Relaxed structures from a DFT study of these cases:
- a 2-atom Pd cluster on Si(111), with one CH3 on each top Si atom
- a single Pd adatom on Si(111), with one CH3 on each top Si atom
- a 3-atom Pd cluster on Si(111), with one CH3 on each top Si atom
- a 4-atom Pd cluster on Si(111), with one CH3 on each top Si atom
- a 5-atom Pd cluster on Si(111), with one CH3 on each top Si atom
- a 6-atom Pd cluster on Si(111), with one CH3 on each top Si atom

They can include metastable forms and reference structures, such as a clean host or a free molecule. Learned potentials proposed many of the starting structures, and made any amorphous part.

A slab (C9H36Pd2Si54), relaxed in PBEsol with the first 27 atoms held:
101
Lattice="11.531 0 0 -5.7655 9.9861 0 0 0 29.4" pbc="T T F"
H 1.919 1.111 2
H 5.762 1.111 2
H 9.606 1.111 2
H -0.003 4.44 2
H 3.841 4.44 2
H 7.684 4.44 2
H -1.925 7.769 2
H 1.919 7.769 2
H 5.762 7.769 2
Si 1.919 1.111 3.496
Si 5.762 1.111 3.496
Si 9.606 1.111 3.496
Si -0.003 4.44 3.496
Si 3.841 4.44 3.496
Si 7.684 4.44 3.496
Si -1.925 7.769 3.496
Si 1.919 7.769 3.496
Si 5.762 7.769 3.496
Si 3.841 0.002 4.28
Si 7.684 0.002 4.28
Si 11.528 0.002 4.28
Si 1.919 3.33 4.28
Si 5.762 3.33 4.28
Si 9.606 3.33 4.28
Si -0.003 6.659 4.28
Si 3.841 6.659 4.28
Si 7.684 6.659 4.28
Si 3.843 0.001 6.623
Si 1.916 3.33 6.625
Si 5.758 3.333 6.624
Si 9.603 3.321 6.63
Si -0.01 6.647 6.628
Si -3.836 6.65 6.629
Si 3.84 6.661 6.625
Si 1.922 9.984 6.62
Si 5.764 9.984 6.622
Si -0.002 2.215 7.405
Si 3.837 2.221 7.401
Si 7.674 2.214 7.399
Si -1.924 5.532 7.437
Si 1.92 5.549 7.407
Si 5.764 5.554 7.402
Si -3.843 8.874 7.396
Si 0.001 8.872 7.387
Si 3.844 8.879 7.411
Si 3.836 2.23 9.746
Si 7.672 2.214 9.744
Si 5.748 5.564 9.748
Si -3.853 8.9 9.739
Si 0.01 8.895 9.727
Si -0.002 2.227 9.752
Si -1.933 5.606 9.785
Si 1.928 5.564 9.754
Si 3.846 8.888 9.762
Si 1.915 1.12 10.536
Si 5.751 1.111 10.529
Si 9.599 1.128 10.542
Si 0.031 4.436 10.546
Si 3.841 4.446 10.542
Si 7.632 4.418 10.54
Si -1.918 7.83 10.522
Si 1.921 7.782 10.54
Si 5.772 7.781 10.545
Pd -1.952 4.54 11.973
C 5.682 1.027 12.433
C 1.916 1.082 12.445
C 9.535 1.18 12.443
C 3.882 4.406 12.446
C 1.948 7.78 12.445
C 5.792 7.822 12.448
C -1.859 7.928 12.432
C 0.336 4.388 12.501
C 7.343 4.382 12.503
H 0.854 3.442 12.713
H 6.514 5.084 12.667
H 0.993 5.24 12.724
H 2.444 0.191 12.819
H 6.305 0.205 12.818
H 4.645 0.859 12.762
H 8.541 0.875 12.807
H 0.888 1.053 12.838
H 9.708 2.221 12.785
H 7.053 3.381 12.849
H 4.654 3.705 12.797
H 2.656 7.023 12.818
H -1.118 7.149 12.801
H -2.909 7.78 12.841
H 2.271 8.758 12.833
H -1.502 8.905 12.786
H 5.953 8.853 12.801
H 10.29 0.528 12.91
H 2.417 1.97 12.863
H 6.018 1.96 12.908
H 2.915 4.085 12.86
H 4.115 5.399 12.862
H 6.61 7.203 12.86
H 4.838 7.468 12.869
H 0.956 7.553 12.867
H -0.466 4.461 13.311
H 8.095 4.761 13.357
Pd -2.434 6.258 13.948

A slab (C9H36Pd2Si54), relaxed in rev-vdW-DF2 with the first 27 atoms held:
101
Lattice="11.531 0 0 -5.7655 9.9861 0 0 0 29.4" pbc="T T F"
H 1.919 1.111 2
H 5.762 1.111 2
H 9.606 1.111 2
H -0.003 4.44 2
H 3.841 4.44 2
H 7.684 4.44 2
H -1.925 7.769 2
H 1.919 7.769 2
H 5.762 7.769 2
Si 1.919 1.111 3.496
Si 5.762 1.111 3.496
Si 9.606 1.111 3.496
Si -0.003 4.44 3.496
Si 3.841 4.44 3.496
Si 7.684 4.44 3.496
Si -1.925 7.769 3.496
Si 1.919 7.769 3.496
Si 5.762 7.769 3.496
Si 3.841 0.002 4.28
Si 7.684 0.002 4.28
Si 11.528 0.002 4.28
Si 1.919 3.33 4.28
Si 5.762 3.33 4.28
Si 9.606 3.33 4.28
Si -0.003 6.659 4.28
Si 3.841 6.659 4.28
Si 7.684 6.659 4.28
Si 3.843 0 6.633
Si 7.685 0.001 6.632
Si 1.918 3.329 6.636
Si 5.757 3.333 6.636
Si 9.603 3.317 6.642
Si -3.836 6.649 6.64
Si -0.009 6.645 6.64
Si 3.84 6.665 6.634
Si 5.765 9.985 6.633
Si -0.001 2.215 7.429
Si 3.838 2.218 7.426
Si 7.673 2.217 7.43
Si 1.924 5.55 7.426
Si 5.761 5.556 7.421
Si -3.843 8.873 7.416
Si 0 8.869 7.412
Si 3.842 8.884 7.43
Si -1.923 5.526 7.457
Si 0.004 2.226 9.786
Si 3.837 2.225 9.782
Si 7.668 2.225 9.788
Si -1.929 5.599 9.818
Si 1.937 5.566 9.782
Si 5.743 5.571 9.774
Si -3.851 8.897 9.767
Si 0.01 8.892 9.761
Si 3.842 8.899 9.788
Si 1.916 1.113 10.577
Si 5.754 1.105 10.573
Si 9.598 1.137 10.585
Si 0.054 4.433 10.592
Si 3.846 4.443 10.58
Si 7.62 4.434 10.589
Si -1.919 7.821 10.554
Si 1.925 7.783 10.577
Si 5.766 7.79 10.576
Pd -1.929 4.54 12.013
C 5.687 0.991 12.486
C 1.902 1.06 12.499
C 9.532 1.173 12.499
C 3.905 4.38 12.493
C 1.966 7.78 12.493
C 5.775 7.848 12.489
C -1.881 7.865 12.475
C 0.404 4.387 12.553
C 7.307 4.428 12.552
H 6.522 5.17 12.72
H 4.65 0.848 12.818
H 0.895 3.433 12.773
H 4.669 3.664 12.822
H 1.086 5.219 12.757
H -1.064 7.174 12.815
H 5.927 8.881 12.833
H 2.322 0.114 12.867
H 6.281 0.141 12.851
H 8.514 0.957 12.854
H 0.876 1.14 12.885
H 2.492 1.881 12.93
H 9.8 2.181 12.864
H 6.964 3.448 12.893
H 2.944 4.063 12.914
H 4.156 5.36 12.925
H 2.66 7.011 12.862
H 6.586 7.239 12.916
H -2.883 7.543 12.861
H 4.822 7.492 12.905
H 0.976 7.573 12.925
H 2.31 8.75 12.879
H -1.662 8.861 12.874
H 10.217 0.446 12.958
H 6.06 1.896 12.98
H -0.38 4.497 13.366
H 8.083 4.757 13.368
Pd -2.183 6.122 14.187

A slab (C9H36Pd3Si54), relaxed in r2SCAN+rVV10 with the first 27 atoms held:
102
Lattice="11.531 0 0 -5.7655 9.9861 0 0 0 29.4" pbc="T T F"
H 1.919 1.111 2
H 5.762 1.111 2
H 9.606 1.111 2
H -0.003 4.44 2
H 3.841 4.44 2
H 7.684 4.44 2
H -1.925 7.769 2
H 1.919 7.769 2
H 5.762 7.769 2
Si 1.919 1.111 3.496
Si 5.762 1.111 3.496
Si 9.606 1.111 3.496
Si -0.003 4.44 3.496
Si 3.841 4.44 3.496
Si 7.684 4.44 3.496
Si -1.925 7.769 3.496
Si 1.919 7.769 3.496
Si 5.762 7.769 3.496
Si 3.841 0.002 4.28
Si 7.684 0.002 4.28
Si 11.528 0.002 4.28
Si 1.919 3.33 4.28
Si 5.762 3.33 4.28
Si 9.606 3.33 4.28
Si -0.003 6.659 4.28
Si 3.841 6.659 4.28
Si 7.684 6.659 4.28
Si 3.831 0.001 6.635
Si 7.66 0.005 6.64
Si 1.945 3.329 6.647
Si 5.752 3.312 6.64
Si 9.57 3.302 6.636
Si 0.012 6.692 6.645
Si 3.957 6.724 6.583
Si 7.645 6.668 6.624
Si 5.75 9.937 6.624
Si 2.102 5.673 7.388
Si -3.854 8.873 7.435
Si 3.811 8.895 7.449
Si -0.061 2.114 7.459
Si 3.84 2.203 7.457
Si 7.656 2.209 7.464
Si 5.766 5.522 7.453
Si -2.042 5.553 7.467
Si -0.025 8.899 7.457
Pd 0.099 4.496 7.876
Si 2.311 5.803 9.74
Si -0.175 2.043 9.833
Si 3.827 2.148 9.821
Si 7.623 2.2 9.828
Si -2.168 5.478 9.845
Si 5.704 5.527 9.812
Si -3.909 8.843 9.782
Si -0.079 8.934 9.822
Si 3.779 8.854 9.808
Pd 1.754 3.495 9.902
Pd 0.041 6.458 9.892
Si 5.7 7.746 10.591
Si 1.849 1.036 10.65
Si 9.475 1.027 10.673
Si 5.72 1.11 10.671
Si 3.895 4.393 10.738
Si 7.528 4.386 10.684
Si -2.026 7.756 10.653
Si 1.87 7.883 10.734
Si -0.377 4.227 10.813
C 5.704 7.755 12.496
C 1.865 1.028 12.555
C 5.703 1.089 12.57
C 9.48 1.053 12.572
C 3.871 4.43 12.637
C 7.549 4.389 12.585
C -2.026 7.779 12.558
C 1.911 7.824 12.631
C -0.233 4.304 12.715
H 0.85 0.947 12.948
H 4.684 0.973 12.942
H 2.291 1.962 12.927
H 9.864 2.01 12.93
H -1.441 6.937 12.934
H 6.34 6.961 12.888
H 4.695 7.602 12.882
H -1.58 8.697 12.944
H 6.072 8.707 12.881
H 2.45 0.198 12.952
H 6.301 0.259 12.95
H 10.112 0.259 12.973
H 8.474 0.925 12.972
H 6.111 2.015 12.976
H 8.187 3.59 12.963
H 6.548 4.251 12.995
H 2.835 4.411 12.981
H 0.387 5.157 12.999
H 4.351 5.328 13.028
H 7.939 5.339 12.956
H 2.454 6.938 12.964
H -3.038 7.7 12.958
H 0.891 7.753 13.015
H 0.239 3.399 13.102
H 4.38 3.56 13.055
H 2.387 8.702 13.068
H -1.207 4.42 13.194

A slab (C9H36Pd3Si54), relaxed in r2SCAN+rVV10 with the first 27 atoms held:
102
Lattice="11.531 0 0 -5.7655 9.9861 0 0 0 29.4" pbc="T T F"
H 1.919 1.111 2
H 5.762 1.111 2
H 9.606 1.111 2
H -0.003 4.44 2
H 3.841 4.44 2
H 7.684 4.44 2
H -1.925 7.769 2
H 1.919 7.769 2
H 5.762 7.769 2
Si 1.919 1.111 3.496
Si 5.762 1.111 3.496
Si 9.606 1.111 3.496
Si -0.003 4.44 3.496
Si 3.841 4.44 3.496
Si 7.684 4.44 3.496
Si -1.925 7.769 3.496
Si 1.919 7.769 3.496
Si 5.762 7.769 3.496
Si 3.841 0.002 4.28
Si 7.684 0.002 4.28
Si 11.528 0.002 4.28
Si 1.919 3.33 4.28
Si 5.762 3.33 4.28
Si 9.606 3.33 4.28
Si -0.003 6.659 4.28
Si 3.841 6.659 4.28
Si 7.684 6.659 4.28
Si -0.005 0.012 6.636
Si 3.839 0.003 6.625
Si 7.683 0.001 6.625
Si -1.919 3.326 6.636
Si 1.908 3.326 6.636
Si 5.76 3.336 6.622
Si -0.006 6.66 6.625
Si 3.844 6.658 6.622
Si 7.678 6.656 6.622
Si 3.841 2.225 7.402
Si 7.679 2.224 7.397
Si 5.76 5.55 7.42
Si -1.931 5.55 7.402
Si 1.921 5.552 7.397
Si -3.849 8.874 7.397
Si -0.005 8.879 7.406
Si 3.84 8.875 7.402
Si -0.005 2.221 7.475
Si 3.85 2.227 9.746
Si 7.673 2.229 9.739
Si -1.937 5.559 9.746
Si 1.926 5.556 9.738
Si -3.85 8.868 9.738
Si 3.837 8.868 9.747
Si 5.759 5.55 9.774
Si -0.005 8.88 9.752
Si -0.005 2.222 9.865
Si 1.955 1.088 10.541
Si 5.763 1.11 10.544
Si 9.564 1.092 10.542
Si -0.004 4.487 10.541
Si -1.927 7.774 10.544
Si 1.913 7.768 10.545
Si 3.833 4.44 10.554
Si 7.685 4.439 10.554
Si 5.761 7.774 10.553
C 2.166 0.986 12.431
C 9.368 0.958 12.433
C -0.028 4.721 12.431
C 5.758 1.095 12.451
C 7.681 4.405 12.457
C 3.801 4.456 12.457
C -1.916 7.777 12.451
C 1.902 7.777 12.452
C 5.787 7.79 12.456
H 8.866 0.038 12.725
H 3.213 1.008 12.726
H -0.577 5.614 12.724
H 1.738 0.014 12.786
H 5.174 0.254 12.829
H 8.737 1.811 12.788
H 6.968 3.665 12.825
H 1.025 4.844 12.792
H 3.517 5.444 12.827
H 1.318 6.947 12.848
H 6.782 7.543 12.83
H -0.898 7.69 12.834
H -2.336 8.7 12.848
H 1.461 8.699 12.833
H 5.529 8.784 12.849
H 10.413 0.924 12.89
H 6.766 0.998 12.851
H 1.674 1.909 12.887
H 5.325 2.012 12.854
H 3.067 3.738 12.851
H -0.578 3.832 12.887
H 8.67 4.133 12.854
H 4.778 4.213 12.879
H 7.4 5.373 12.875
H -2.498 6.946 12.852
H 5.085 7.066 12.874
H 2.913 7.696 12.855
Pd 0.58 0.791 14.146
Pd 0.938 3.442 14.142
Pd 9.992 2.426 14.15

A slab (C9H36Pd3Si54), relaxed in r2SCAN+rVV10 with the first 27 atoms held:
102
Lattice="11.531 0 0 -5.7655 9.9861 0 0 0 29.4" pbc="T T F"
H 1.919 1.111 2
H 5.762 1.111 2
H 9.606 1.111 2
H -0.003 4.44 2
H 3.841 4.44 2
H 7.684 4.44 2
H -1.925 7.769 2
H 1.919 7.769 2
H 5.762 7.769 2
Si 1.919 1.111 3.496
Si 5.762 1.111 3.496
Si 9.606 1.111 3.496
Si -0.003 4.44 3.496
Si 3.841 4.44 3.496
Si 7.684 4.44 3.496
Si -1.925 7.769 3.496
Si 1.919 7.769 3.496
Si 5.762 7.769 3.496
Si 3.841 0.002 4.28
Si 7.684 0.002 4.28
Si 11.528 0.002 4.28
Si 1.919 3.33 4.28
Si 5.762 3.33 4.28
Si 9.606 3.33 4.28
Si -0.003 6.659 4.28
Si 3.841 6.659 4.28
Si 7.684 6.659 4.28
Si 3.837 0.011 6.633
Si 11.523 0.009 6.634
Si 1.91 3.336 6.638
Si 5.755 3.324 6.633
Si 9.601 3.331 6.629
Si -0.003 6.661 6.627
Si 3.839 6.656 6.633
Si 7.68 6.666 6.618
Si 1.919 9.984 6.627
Si -0.011 2.228 7.427
Si 3.827 2.228 7.434
Si 7.682 2.215 7.406
Si 5.769 5.547 7.399
Si -1.933 5.557 7.389
Si 1.914 5.554 7.428
Si -3.851 8.882 7.405
Si -0.006 8.88 7.403
Si 3.84 8.875 7.414
Si -1.939 5.561 9.73
Si 5.786 5.553 9.743
Si 0.012 8.862 9.749
Si -0.009 2.235 9.787
Si 3.896 2.191 9.793
Si 7.705 2.205 9.755
Si 1.911 5.551 9.789
Si -3.845 8.872 9.753
Si 3.847 8.87 9.765
Si 1.904 1.104 10.543
Si 7.698 4.422 10.536
Si 3.86 4.464 10.527
Si -1.921 7.772 10.538
Si 5.807 1.077 10.553
Si 9.614 1.101 10.56
Si -0.035 4.468 10.557
Si 1.922 7.768 10.563
Si 5.769 7.76 10.55
Pd 2.932 2.777 12.077
C 7.803 4.351 12.437
C -1.931 7.789 12.443
C 1.784 0.837 12.484
C 5.798 1.05 12.459
C 9.58 1.073 12.468
C -0.205 4.601 12.453
C 4.124 4.666 12.458
C 5.728 7.723 12.455
C 1.862 7.823 12.472
H 5.2 4.706 12.6
H 0.724 0.82 12.727
H 8.656 3.737 12.727
H 3.681 5.616 12.739
H -3.53 9.852 12.677
H 4.797 0.804 12.829
H 8.553 1.05 12.835
H -1.16 5.027 12.752
H 6.361 6.926 12.849
H -2.913 7.512 12.832
H 4.712 7.542 12.811
H 0.829 7.876 12.817
H -1.685 8.782 12.823
H 10.093 0.191 12.856
H 6.499 0.315 12.857
H 6.054 2.03 12.866
H 10.063 1.953 12.896
H -0.164 3.57 12.906
H 6.92 3.894 12.882
H 0.596 5.267 12.864
H 7.935 5.339 12.88
H 2.306 6.937 12.929
H -1.198 7.094 12.851
H 2.389 8.698 12.855
H 6.068 8.665 12.883
H 2.211 1.462 13.393
H 3.811 3.996 13.405
Pd 1.393 3.821 13.981
Pd 3.52 2.474 14.614

A slab (C9H36Pd3Si54), relaxed in r2SCAN+rVV10 with the first 27 atoms held:
102
Lattice="11.531 0 0 -5.7655 9.9861 0 0 0 29.4" pbc="T T F"
H 1.919 1.111 2
H 5.762 1.111 2
H 9.606 1.111 2
H -0.003 4.44 2
H 3.841 4.44 2
H 7.684 4.44 2
H -1.925 7.769 2
H 1.919 7.769 2
H 5.762 7.769 2
Si 1.919 1.111 3.496
Si 5.762 1.111 3.496
Si 9.606 1.111 3.496
Si -0.003 4.44 3.496
Si 3.841 4.44 3.496
Si 7.684 4.44 3.496
Si -1.925 7.769 3.496
Si 1.919 7.769 3.496
Si 5.762 7.769 3.496
Si 3.841 0.002 4.28
Si 7.684 0.002 4.28
Si 11.528 0.002 4.28
Si 1.919 3.33 4.28
Si 5.762 3.33 4.28
Si 9.606 3.33 4.28
Si -0.003 6.659 4.28
Si 3.841 6.659 4.28
Si 7.684 6.659 4.28
Si 3.837 0.008 6.634
Si 7.683 0 6.633
Si 11.523 0.005 6.629
Si -1.922 3.336 6.624
Si 1.928 3.33 6.634
Si 5.765 3.328 6.637
Si -3.845 6.66 6.625
Si -0.003 6.658 6.625
Si 3.844 6.661 6.633
Si -0.002 2.228 7.4
Si 3.846 2.223 7.443
Si 7.694 2.223 7.407
Si 5.769 5.55 7.41
Si -1.925 5.553 7.41
Si 1.919 5.553 7.409
Si -3.853 8.878 7.402
Si -0.01 8.875 7.404
Si 3.838 8.88 7.42
Si -0.026 2.227 9.746
Si -3.869 8.862 9.748
Si 3.783 2.187 9.808
Si 7.691 2.226 9.756
Si -1.932 5.55 9.761
Si 1.904 5.556 9.759
Si 5.764 5.55 9.76
Si -0.016 8.855 9.752
Si 3.831 8.882 9.775
Si 1.853 1.079 10.548
Si 5.785 1.088 10.512
Si 3.835 4.46 10.528
Si -1.949 7.769 10.55
Si 9.605 1.12 10.559
Si -0.011 4.443 10.55
Si 7.683 4.438 10.565
Si 1.908 7.771 10.56
Si 5.749 7.76 10.555
Pd 4.815 2.736 12.065
C 6 0.836 12.444
C 1.73 1.038 12.447
H 7.072 0.699 12.549
C 9.72 1.161 12.471
C 7.779 4.418 12.471
C -0.011 4.503 12.454
C 3.733 4.723 12.466
C 5.762 7.731 12.466
C -2.035 7.762 12.452
C 1.888 7.819 12.466
H 4.189 5.697 12.629
H 2.684 4.737 12.749
H -0.282 9.914 12.74
H 0.765 0.655 12.773
H 10.395 1.956 12.791
H 1.818 2.083 12.843
H 8.447 3.62 12.8
H 0.286 5.495 12.8
H 6.242 6.823 12.839
H -3.029 7.449 12.772
H 0.872 7.706 12.849
H 2.273 8.771 12.833
H 10.111 0.217 12.854
H 2.522 0.375 12.873
H 0.683 3.781 12.889
H 6.79 4.216 12.924
H -1.004 4.295 12.854
H 8.157 5.361 12.868
H 2.498 7.024 12.896
H -1.31 7.075 12.891
H 4.745 7.76 12.863
H 6.303 8.584 12.875
H -1.866 8.755 12.872
H 8.76 1.341 12.955
H 5.81 1.557 13.371
H 4.222 4.128 13.367
Pd 3.312 1.797 14.075
Pd 5.528 3.13 14.545

A slab (C9H36Pd3Si54), relaxed in r2SCAN+rVV10 with the first 27 atoms held:
102
Lattice="11.531 0 0 -5.7655 9.9861 0 0 0 29.4" pbc="T T F"
H 1.919 1.111 2
H 5.762 1.111 2
H 9.606 1.111 2
H -0.003 4.44 2
H 3.841 4.44 2
H 7.684 4.44 2
H -1.925 7.769 2
H 1.919 7.769 2
H 5.762 7.769 2
Si 1.919 1.111 3.496
Si 5.762 1.111 3.496
Si 9.606 1.111 3.496
Si -0.003 4.44 3.496
Si 3.841 4.44 3.496
Si 7.684 4.44 3.496
Si -1.925 7.769 3.496
Si 1.919 7.769 3.496
Si 5.762 7.769 3.496
Si 3.841 0.002 4.28
Si 7.684 0.002 4.28
Si 11.528 0.002 4.28
Si 1.919 3.33 4.28
Si 5.762 3.33 4.28
Si 9.606 3.33 4.28
Si -0.003 6.659 4.28
Si 3.841 6.659 4.28
Si 7.684 6.659 4.28
Si 7.662 0.005 6.633
Si 1.959 3.335 6.639
Si 5.754 3.31 6.633
Si 9.565 3.307 6.634
Si 0.021 6.687 6.639
Si 3.964 6.731 6.577
Si 7.654 6.667 6.619
Si -1.933 9.982 6.63
Si 5.755 9.958 6.619
Si -0.05 2.131 7.446
Si 3.846 2.198 7.444
Si 5.775 5.521 7.429
Si -2.026 5.554 7.446
Si 2.116 5.659 7.356
Si -3.854 8.874 7.414
Si -0.019 8.891 7.442
Si 3.822 8.906 7.429
Si 7.658 2.206 7.451
Pd 0.111 4.505 7.911
Si 2.32 5.779 9.712
Si -0.182 2.042 9.828
Si 3.834 2.135 9.805
Si 7.613 2.176 9.81
Si -2.171 5.485 9.828
Si 5.712 5.514 9.781
Si -3.91 8.841 9.755
Si -0.083 8.911 9.802
Si 3.785 8.851 9.781
Pd 1.758 3.485 9.917
Pd 0.049 6.439 9.911
Si 1.855 1.023 10.625
Si 5.714 1.079 10.65
Si 7.533 4.371 10.65
Si -2.037 7.749 10.625
Si 5.705 7.735 10.559
Si 9.472 1.012 10.651
Si 3.915 4.373 10.703
Si 1.896 7.868 10.698
Si -0.391 4.213 10.808
C 1.882 1.014 12.529
C 5.713 1.073 12.548
C 5.716 7.748 12.464
C -2.024 7.782 12.529
C 9.487 1.046 12.551
C 3.903 4.418 12.602
C 7.565 4.386 12.55
C 1.936 7.816 12.597
C -0.22 4.306 12.707
H 6.091 8.698 12.846
H 2.462 0.181 12.927
H 6.309 0.242 12.93
H 0.868 0.941 12.927
H 4.698 0.968 12.933
H 2.315 1.946 12.899
H 6.133 2 12.941
H 9.881 2.002 12.902
H 8.198 3.581 12.928
H 7.968 5.332 12.916
H -1.445 6.937 12.907
H 2.468 6.924 12.933
H 6.35 6.952 12.856
H 4.709 7.6 12.856
H -3.033 7.717 12.939
H -1.564 8.697 12.908
H 10.116 0.251 12.953
H 8.483 0.928 12.96
H 4.404 3.544 13.022
H 6.567 4.258 12.969
H 2.87 4.411 12.954
H 0.415 5.151 12.981
H 4.395 5.312 12.989
H 0.916 7.758 12.982
H 2.422 8.689 13.034
H 0.242 3.397 13.097
H -1.188 4.44 13.194

A slab (C9H36Pd3Si54), relaxed in PBEsol with the first 27 atoms held:
102
Lattice="11.531 0 0 -5.7655 9.9861 0 0 0 29.4" pbc="T T F"
H 1.919 1.111 2
H 5.762 1.111 2
H 9.606 1.111 2
H -0.003 4.44 2
H 3.841 4.44 2
H 7.684 4.44 2
H -1.925 7.769 2
H 1.919 7.769 2
H 5.762 7.769 2
Si 1.919 1.111 3.496
Si 5.762 1.111 3.496
Si 9.606 1.111 3.496
Si -0.003 4.44 3.496
Si 3.841 4.44 3.496
Si 7.684 4.44 3.496
Si -1.925 7.769 3.496
Si 1.919 7.769 3.496
Si 5.762 7.769 3.496
Si 3.841 0.002 4.28
Si 7.684 0.002 4.28
Si 11.528 0.002 4.28
Si 1.919 3.33 4.28
Si 5.762 3.33 4.28
Si 9.606 3.33 4.28
Si -0.003 6.659 4.28
Si 3.841 6.659 4.28
Si 7.684 6.659 4.28
Si -0.002 0.017 6.636
Si 3.842 0.004 6.622
Si 7.688 0.002 6.622
Si -1.91 3.324 6.636
Si 1.908 3.323 6.636
Si 5.766 3.338 6.62
Si -0.002 6.659 6.622
Si 3.848 6.655 6.62
Si 7.679 6.657 6.62
Si 3.847 2.227 7.392
Si 7.685 2.225 7.391
Si 1.924 5.55 7.391
Si -1.929 5.551 7.392
Si 5.764 5.55 7.423
Si -3.847 8.876 7.391
Si -0.001 8.879 7.392
Si 3.846 8.873 7.392
Si -0.001 2.222 7.495
Si 3.858 2.227 9.733
Si 7.68 2.23 9.731
Si -1.932 5.559 9.733
Si 1.933 5.555 9.732
Si -3.844 8.867 9.731
Si 0.001 8.88 9.733
Si 3.843 8.866 9.733
Si 5.766 5.55 9.779
Si 0.002 2.222 9.892
Si 1.974 1.084 10.541
Si 5.771 1.108 10.528
Si 9.562 1.083 10.542
Si 3.837 4.437 10.55
Si 7.696 4.437 10.549
Si -0.001 4.498 10.544
Si -1.918 7.775 10.528
Si 1.917 7.77 10.528
Si 5.766 7.778 10.549
C 9.345 0.891 12.426
C 2.256 0.994 12.423
C 5.784 1.079 12.433
C -0.063 4.785 12.426
C -1.894 7.801 12.433
C 1.887 7.777 12.433
C 5.802 7.814 12.45
C 7.71 4.392 12.45
C 3.789 4.45 12.451
H 3.314 1.107 12.694
H -0.688 5.646 12.7
H 3.137 9.909 12.7
H 5.151 0.264 12.816
H 6.802 0.913 12.815
H 8.634 1.69 12.818
H 2.933 3.842 12.832
H 6.888 3.764 12.829
H 8.665 3.955 12.83
H 0.98 5.013 12.823
H 3.656 5.476 12.827
H 1.246 6.971 12.818
H 6.757 7.415 12.826
H -0.872 7.656 12.813
H 1.486 8.728 12.816
H -2.254 8.766 12.817
H 5.707 8.861 12.829
H -3.832 9.962 12.82
H 10.438 0.86 12.878
H 1.733 1.955 12.875
H 5.417 2.027 12.855
H -0.632 3.852 12.879
H 4.717 4.049 12.887
H 7.594 5.396 12.886
H -2.534 7.011 12.856
H 4.989 7.215 12.888
H 2.894 7.635 12.853
Pd 0.605 0.803 13.912
Pd 10.014 2.41 13.924
Pd 0.935 3.445 13.912

A slab (C9H36Pd3Si54), relaxed in rev-vdW-DF2 with the first 27 atoms held:
102
Lattice="11.531 0 0 -5.7655 9.9861 0 0 0 29.4" pbc="T T F"
H 1.919 1.111 2
H 5.762 1.111 2
H 9.606 1.111 2
H -0.003 4.44 2
H 3.841 4.44 2
H 7.684 4.44 2
H -1.925 7.769 2
H 1.919 7.769 2
H 5.762 7.769 2
Si 1.919 1.111 3.496
Si 5.762 1.111 3.496
Si 9.606 1.111 3.496
Si -0.003 4.44 3.496
Si 3.841 4.44 3.496
Si 7.684 4.44 3.496
Si -1.925 7.769 3.496
Si 1.919 7.769 3.496
Si 5.762 7.769 3.496
Si 3.841 0.002 4.28
Si 7.684 0.002 4.28
Si 11.528 0.002 4.28
Si 1.919 3.33 4.28
Si 5.762 3.33 4.28
Si 9.606 3.33 4.28
Si -0.003 6.659 4.28
Si 3.841 6.659 4.28
Si 7.684 6.659 4.28
Si -0.003 0.011 6.644
Si 3.841 0.002 6.634
Si 7.684 0 6.634
Si -1.917 3.325 6.644
Si 1.91 3.325 6.644
Si 5.762 3.335 6.631
Si -0.004 6.659 6.634
Si 3.844 6.656 6.631
Si 7.68 6.657 6.631
Si 3.842 2.224 7.42
Si 7.681 2.223 7.415
Si -1.929 5.549 7.419
Si 1.921 5.55 7.417
Si 5.762 5.55 7.434
Si -3.847 8.875 7.417
Si -0.003 8.878 7.423
Si 3.842 8.874 7.419
Si -0.003 2.22 7.49
Si 3.852 2.225 9.773
Si 7.676 2.227 9.766
Si 5.762 5.55 9.793
Si -1.935 5.557 9.772
Si 1.927 5.552 9.768
Si -3.848 8.869 9.768
Si -0.002 8.877 9.776
Si 3.838 8.865 9.772
Si -0.003 2.22 9.886
Si 1.955 1.091 10.578
Si 5.766 1.108 10.576
Si 9.569 1.089 10.573
Si 3.838 4.439 10.584
Si 7.686 4.438 10.583
Si -0.005 4.48 10.577
Si -1.924 7.772 10.576
Si 1.915 7.766 10.577
Si 5.763 7.772 10.584
C 9.391 0.949 12.477
C 2.168 1.009 12.483
C 5.764 1.088 12.492
C 7.678 4.413 12.495
C 3.816 4.457 12.495
C -0.045 4.698 12.482
C -1.907 7.776 12.492
C 1.9 7.77 12.494
C 5.789 7.781 12.496
H 1.76 0.022 12.844
H 8.907 0.011 12.771
H 3.223 1.058 12.774
H 8.746 1.801 12.834
H 1.014 4.832 12.845
H -0.612 5.588 12.775
H 5.164 0.249 12.871
H 10.449 0.937 12.92
H 6.78 0.975 12.891
H 1.653 1.931 12.933
H 5.344 2.018 12.901
H 6.934 3.693 12.868
H -0.589 3.791 12.926
H 3.059 3.756 12.894
H 8.662 4.111 12.897
H 4.795 4.178 12.912
H 7.425 5.399 12.909
H 3.567 5.46 12.871
H -2.505 6.946 12.897
H 1.302 6.939 12.889
H 5.055 7.075 12.912
H 6.781 7.492 12.871
H -0.881 7.674 12.873
H 2.916 7.675 12.903
H -2.317 8.712 12.892
H 1.465 8.703 12.882
H 5.564 8.788 12.896
Pd 0.633 0.801 14.257
Pd 9.972 2.349 14.28
Pd 0.88 3.475 14.267
